Ba3WN3 (Cmcm)

Ba3WN3 was derived from Mg3MoN3 (Cmcm; itself a constructed crystal) by replacing Mg by Ba, then replacing Mo by W.

We optimised the atoms and lattice with plane-wave r2SCAN in VASP, keeping the symmetry. We then ran the hybrid HSE06 (VASP) on the result. For comparison we relaxed it with PBEsol (Quantum ESPRESSO) and the machine-learned potential MACE-MPA-0.

Computing times, on virtual CPUs of a shared Intel Xeon server
Method | k-points | One run
r2SCAN (VASP) | 4×4×5 | not given
r2SCAN (GPAW) | 4×4×5 | 10 min on 8 CPUs
PBEsol (Quantum ESPRESSO) | 4×4×5 | not given
MS-B86bl (VASP) | 4×4×5 | not given
HSE06 (VASP) | 4×4×6 | not given
MACE-MPA-0 | n/a | under 1 s on 1 CPU
One run is the wall time to compute the 14-atom cell from scratch, at fixed geometry with those k-points, plus any analysis of its bands, orbitals and charges, which differs between methods. HSE06 (VASP) takes its exact exchange from every second k-point along each axis.

HSE06 tends to make a metal's bands too wide and its moments too large, so a GGA is often nearer to measurement. The density of states is a broadened average over interpolated bands, and can be 20% or more from the value at the Fermi level itself.

The crystal is orthorhombic (Cmcm). Its primitive cell in extended XYZ format, in Å:
14
Lattice="-7.3405 0.6348 0 0.9178 -7.3105 0 0 0 5.955" pbc="T T T"
N -0.185 -6.249 4.466
N -6.238 -0.426 1.489
N -3.318 -5.555 4.466
N -3.105 -1.12 1.489
N -5.423 -3.53 1.489
N -1 -3.145 4.466
Ba -6.435 -0.236 4.466
Ba 0.013 -6.44 1.489
Ba -5.45 -3.775 4.466
Ba -0.973 -2.9 1.489
Ba -3.562 -5.591 1.489
Ba -2.861 -1.084 4.466
W -1.547 -4.939 4.466
W -4.876 -1.737 1.489

Property | r2SCAN | HSE06 | PBEsol | MACE-MPA-0
Formation energy (eV/atom) | −0.915 | n/a | −0.800 | −0.671
Volume per atom (Å³) | 22.58 | n/a | 21.90 | 23.13
Bulk modulus (GPa) | n/a | n/a | n/a | 45
Density of states within 0.4 eV of E_F (states/eV per atom) | 0.37 | 0.27 | 0.38 | n/a

It has no band gap in r2SCAN, and the states at the Fermi level are mainly Ba d and W d. It has none in HSE06 either.

At 0 K, MACE-MPA-0 finds no imaginary vibration in a supercell of 28 atoms.